Relaxed surfaces of MgC9Si9 (P3m1)

Miller indices refer to the conventional cell with roughly a = 3.1 Å, c = 24.6 Å. A slab's termination, or an adsorbate's site, needn't be the most stable one. Unless it was free, the lattice is the bulk crystal's, which may come from another functional.

A (0001) slab (18 C, 2 Mg and 18 Si atoms), relaxed in PBEsol with the first 24 atoms held:
38
Lattice="3.0726 0 0 0 5.322 0 0 0 38.8899" pbc="T T F"
Si 0 0 11.952
Si 1.536 2.661 11.952
Si 0 0 14.345
Si 1.536 2.661 14.345
C 0 1.774 14.984
C 1.536 4.435 14.984
Si 0 1.774 16.87
Si 1.536 4.435 16.87
C 1.536 0.887 17.499
C 0 3.548 17.499
Si 1.536 0.887 19.386
Si 0 3.548 19.386
C 0 0 20.016
C 1.536 2.661 20.016
Si 0 0 21.902
Si 1.536 2.661 21.902
C 0 1.774 22.531
C 1.536 4.435 22.531
Si 0 1.774 24.422
Si 1.536 4.435 24.422
C 0 0 25.057
C 1.536 2.661 25.057
Si 0 0 26.943
Si 1.536 2.661 26.943
Mg 0 5.238 7.453
C 1.536 0.848 8.774
C 0 3.58 8.848
Si 0 1.814 9.353
Si 1.536 4.393 9.485
C 0 1.771 11.295
C 1.536 4.438 11.371
C 0 3.545 27.531
C 1.536 0.89 27.601
Si 0 3.594 29.402
Si 1.536 0.845 29.528
C 0 1.811 30.122
C 1.536 4.405 30.054
Mg 1.536 2.737 31.409

A (11-20) slab (63 C, 7 Mg and 63 Si atoms), relaxed in PBEsol:
133
Lattice="5.322 0 0 0 24.5699 0 0 0 23.5379" pbc="T T F"
C 4.51 4.083 7.116
C 4.449 7.882 7.11
C 0.893 10.372 7.148
C 2.653 12.877 7.142
C 2.606 17.945 7.116
C 0.801 20.453 7.145
C 4.375 15.447 7.202
Mg 2.652 24.551 7.191
C 0.975 1.454 7.252
C 4.342 23.096 7.257
Si 4.764 2.319 7.394
Si 2.901 7.114 7.447
Si 4.628 9.628 7.389
Si 1.071 12.118 7.406
Si 2.808 14.632 7.375
Si 4.193 17.189 7.396
Si 2.39 19.691 7.385
Si 0.551 22.21 7.408
Si 2.945 4.824 7.452
Si 0.037 4.791 8.616
Si 5.316 7.187 8.611
Si 1.783 9.725 8.634
Si 3.549 12.242 8.636
Si 1.738 17.277 8.618
Si 5.243 19.791 8.637
Mg 5.319 24.557 8.644
C 3.606 1.595 8.694
Si 1.834 2.241 8.668
C 1.8 4.137 8.693
C 1.761 7.841 8.682
C 3.541 10.362 8.681
C 5.301 12.892 8.674
Si 5.303 14.772 8.653
C 1.736 15.391 8.671
C 5.295 17.913 8.681
C 3.481 20.424 8.679
Si 3.467 22.307 8.669
C 1.705 22.985 8.692
Si 4.516 2.277 10.247
C 4.505 4.178 10.218
Si 2.73 4.8 10.24
Si 2.696 7.19 10.239
C 4.468 7.825 10.215
Si 4.46 9.712 10.241
C 0.91 10.339 10.22
Si 0.898 12.231 10.237
C 2.671 12.855 10.221
Si 2.653 14.744 10.238
C 4.425 15.37 10.231
Si 4.39 17.264 10.238
C 2.605 17.88 10.218
Si 2.578 19.77 10.239
C 0.801 20.397 10.224
Si 0.797 22.288 10.247
Mg 2.656 24.559 10.232
C 0.957 1.61 10.251
C 4.355 22.963 10.252
C 3.602 1.61 11.769
Si 1.831 2.274 11.769
C 1.827 4.171 11.769
Si 0.051 4.807 11.769
Si 0.019 7.187 11.769
C 1.791 7.838 11.769
Si 1.785 9.724 11.769
C 3.559 10.347 11.769
Si 3.545 12.236 11.769
C 5.319 12.861 11.769
Si 5.301 14.752 11.769
C 1.752 15.369 11.769
Si 1.737 17.265 11.769
C 5.281 17.893 11.769
Si 5.254 19.781 11.769
C 3.474 20.396 11.769
Si 3.481 22.286 11.769
C 1.712 22.968 11.769
Mg 5.315 24.561 11.769
C 0.957 1.61 13.287
Si 4.516 2.277 13.291
C 4.505 4.178 13.319
Si 2.73 4.8 13.298
Si 2.696 7.19 13.299
C 4.468 7.825 13.323
Si 4.46 9.712 13.297
C 0.91 10.339 13.318
Si 0.898 12.231 13.301
C 2.671 12.855 13.317
Si 2.653 14.744 13.3
C 4.425 15.37 13.307
Si 4.39 17.264 13.299
C 2.605 17.88 13.32
Si 2.578 19.77 13.299
C 0.801 20.397 13.313
Si 0.797 22.288 13.291
C 4.355 22.963 13.286
Mg 2.656 24.559 13.306
C 3.606 1.595 14.844
C 1.8 4.137 14.845
C 1.705 22.985 14.846
Si 1.834 2.241 14.87
Si 0.037 4.791 14.922
Si 5.316 7.187 14.927
C 1.761 7.841 14.856
Si 1.783 9.725 14.903
C 3.541 10.362 14.857
Si 3.549 12.242 14.902
C 5.301 12.892 14.864
Si 5.303 14.772 14.885
C 1.736 15.391 14.867
Si 1.738 17.277 14.92
C 5.295 17.913 14.856
Si 5.243 19.791 14.901
C 3.481 20.424 14.859
Si 3.467 22.307 14.869
Mg 5.319 24.557 14.894
Si 4.764 2.319 16.144
Si 2.945 4.824 16.086
Si 2.901 7.114 16.091
Si 4.628 9.628 16.149
Si 1.071 12.118 16.132
Si 4.193 17.189 16.142
Si 0.551 22.21 16.13
Si 2.808 14.632 16.163
Si 2.39 19.691 16.153
C 0.975 1.454 16.286
C 4.375 15.447 16.335
C 4.342 23.096 16.281
Mg 2.652 24.551 16.347
C 4.51 4.083 16.422
C 4.449 7.882 16.428
C 0.893 10.372 16.39
C 2.653 12.877 16.396
C 2.606 17.945 16.422
C 0.801 20.453 16.393

A (0001) slab (9 C, 1 Mg and 9 Si atoms), relaxed in PBEsol with the first 11 atoms held:
19
Lattice="3.0726 0 0 -1.5363 2.661 0 0 0 36.4973" pbc="T T F"
Si 1.536 0.887 12.201
C 0 0 12.831
Si 0 0 14.717
C 0 1.774 15.346
Si 0 1.774 17.237
C 0 0 17.872
Si 0 0 19.758
C 1.536 0.887 20.387
Si 1.536 0.887 22.273
C 0 1.774 22.954
Mg 0 0 24.545
Si 0 0 7.257
C 0 1.774 7.771
Si 0 1.774 9.689
C 1.536 0.887 10.306
C 1.536 0.887 26.136
Si 0 1.774 26.813
C 0 1.774 28.73
Si 0 0 29.249

A (10-11) slab (36 C, 4 Mg and 36 Si atoms), relaxed in PBEsol with the first 34 atoms held:
76
Lattice="3.0726 0 0 1.5363 24.7135 0 0 0 27.1265" pbc="T T F"
C 1.536 1.098 11.224
Si 3.073 9.268 11.217
C 1.536 17.503 11.216
Si 1.536 19.379 11.42
C 3.073 14.897 11.826
Mg 1.536 24.138 11.935
Si 3.073 16.777 12.03
C 1.536 9.798 12.166
Si 1.536 11.674 12.37
Si 3.073 4.189 12.451
C 3.073 22.461 12.646
Si 3.073 6.568 12.709
Si 1.536 1.585 13.061
C 1.536 3.457 13.264
C 3.073 12.206 13.319
C 1.536 19.814 13.251
Si 3.073 14.081 13.522
Si 1.536 21.688 13.454
C 1.536 7.107 13.659
C 3.073 0.811 13.87
Si 1.536 8.982 13.862
C 3.073 17.217 13.862
Si 3.073 19.092 14.065
C 1.536 14.61 14.472
Mg 3.073 23.851 14.581
Si 1.536 16.491 14.676
C 3.073 9.512 14.812
Si 3.073 11.388 15.015
Si 1.536 3.902 15.097
C 1.536 22.174 15.291
Si 1.536 6.281 15.354
Si 3.073 1.298 15.707
C 3.073 3.17 15.909
C 3.073 19.527 15.897
Si 3.074 7.22 7.293
Si 3.071 4.995 7.62
C 1.535 3.999 7.84
Si 1.536 2.183 8.063
C 1.538 7.692 8.311
Si 1.536 9.561 8.449
C 3.072 1.378 8.56
Mg 3.073 24.211 9.234
C 3.073 10.119 9.425
Si 1.536 4.504 9.842
Si 1.537 6.894 10.012
Si 3.073 11.813 10.033
C 1.536 22.894 10.047
Si 3.073 1.836 10.471
C 3.072 3.727 10.59
C 1.536 12.619 10.571
Si 3.073 22.066 10.688
Si 1.536 14.498 10.906
C 3.073 20.23 10.866
C 3.073 7.404 10.975
C 1.536 11.936 15.93
Si 3.073 21.43 16.04
C 3.073 6.874 16.118
Si 1.536 13.785 16.189
C 1.536 0.458 16.389
Si 3.073 8.639 16.621
C 1.536 16.944 16.555
Si 1.536 18.813 16.699
C 3.073 14.33 17.115
Mg 1.536 23.864 17.237
C 1.536 9.299 17.323
Si 3.073 16.182 17.333
Si 1.536 11.082 17.715
C 3.073 21.96 17.931
Si 1.536 21.127 18.371
C 3.073 11.72 18.459
C 1.536 19.317 18.607
Si 3.073 13.482 18.913
C 3.073 16.738 19.248
Si 3.073 18.598 19.411
C 1.536 14.129 19.667
Si 1.536 15.846 19.748

A (11-21) slab (63 C, 7 Mg and 63 Si atoms), relaxed in PBEsol with the first 50 atoms held:
133
Lattice="5.322 0 0 2.661 24.6178 0 0 0 24.9542" pbc="T T F"
Si 2.661 6.881 10.576
C 4.435 7.518 10.616
Si 4.435 9.4 10.734
C 6.209 10.028 10.773
Si 6.209 11.912 10.891
C 2.661 12.541 10.93
Si 2.661 14.423 11.048
C 4.435 15.05 11.087
Si 4.435 16.938 11.205
C 2.661 17.571 11.244
Si 2.661 19.454 11.362
C 6.209 20.082 11.401
Si 6.209 21.964 11.519
C 4.435 22.644 11.562
Mg 2.661 24.232 11.661
C 3.548 1.198 11.76
Si 1.774 1.879 11.803
C 1.774 3.758 11.92
Si 5.322 4.397 11.96
Si 5.322 6.785 12.109
C 1.774 7.422 12.149
Si 1.774 9.305 12.267
C 3.548 9.932 12.306
Si 3.548 11.816 12.424
C 5.322 12.445 12.463
Si 5.322 14.328 12.581
C 1.774 14.955 12.62
Si 7.096 16.843 12.738
C 5.322 17.476 12.778
Si 5.322 19.358 12.895
C 3.548 19.987 12.935
Si 3.548 21.868 13.052
C 7.096 22.548 13.095
Mg 5.322 24.136 13.194
C 0.887 1.102 13.293
Si 4.435 1.783 13.336
C 4.435 3.662 13.453
Si 2.661 4.301 13.493
Si 2.661 6.689 13.643
C 4.435 7.327 13.682
Si 4.435 9.209 13.8
C 6.209 9.837 13.839
Si 6.209 11.72 13.957
C 2.661 12.349 13.997
Si 2.661 14.232 14.114
C 4.435 14.859 14.153
Si 4.435 16.747 14.272
C 2.661 17.38 14.311
Si 2.661 19.262 14.429
C 6.209 19.891 14.468
C 0.756 1.396 7.31
C 4.39 4.009 7.268
Si 4.557 2.23 7.502
C 4.408 7.776 7.509
Si 2.833 4.725 7.644
C 6.194 10.256 7.696
Si 2.848 7.006 7.792
C 2.648 12.756 7.847
Si 4.603 9.501 7.889
Si 6.386 11.983 8.059
C 4.405 15.302 8.065
C 2.666 17.799 8.141
Si 2.828 14.492 8.187
C 6.213 20.29 8.323
Si 4.248 17.03 8.371
Mg 2.825 24.272 8.426
Si 2.475 19.524 8.519
C 4.466 22.887 8.612
Si 1.748 2.009 8.694
Si 5.986 22.021 8.711
C 3.523 1.412 8.755
C 1.717 3.924 8.839
Si 5.281 4.585 8.803
Si 5.274 6.983 8.964
C 1.718 7.645 9.077
Si 1.755 9.522 9.148
C 3.518 10.152 9.227
Si 3.538 12.031 9.305
C 5.297 12.672 9.379
Si 5.32 14.55 9.478
C 1.758 15.17 9.532
Si 7.116 17.056 9.605
C 5.35 17.68 9.701
Si 5.325 19.56 9.774
C 3.563 20.188 9.855
Si 3.562 22.069 9.965
C 7.121 22.757 10.018
Mg 5.357 24.355 10.033
C 0.888 1.308 10.266
Si 4.46 1.981 10.282
C 4.445 3.885 10.38
Si 2.665 4.485 10.421
Si 6.19 21.769 14.558
C 4.432 22.44 14.604
Mg 2.661 24.002 14.676
C 3.512 0.986 14.847
Si 1.747 1.662 14.896
C 1.728 3.54 14.997
Si 5.288 4.21 15.09
Si 5.282 6.594 15.247
C 1.725 7.257 15.22
Si 1.757 9.131 15.389
C 3.521 9.765 15.393
Si 3.539 11.641 15.547
C 5.297 12.288 15.555
Si 5.317 14.164 15.688
C 1.752 14.79 15.713
Si 7.109 16.671 15.874
C 5.345 17.311 15.862
Si 5.325 19.186 16.024
C 3.562 19.827 16.033
Si 4.636 1.707 16.143
Si 3.573 21.697 16.143
C 7.124 22.412 16.186
Mg 5.287 23.959 16.165
C 0.837 0.779 16.267
Si 2.866 4.197 16.274
Si 2.849 6.463 16.429
C 4.432 3.424 16.566
Si 4.609 8.947 16.636
C 4.419 7.186 16.796
Si 6.387 11.438 16.775
C 6.197 9.679 16.922
Si 2.822 13.946 16.959
C 2.649 12.182 17.085
Si 4.238 16.499 17.095
C 4.394 14.747 17.178
Si 2.462 18.999 17.266
C 2.655 17.243 17.419
Si 6.005 21.528 17.398
C 6.204 19.76 17.556
C 4.497 22.43 17.588
Mg 2.962 23.82 17.638
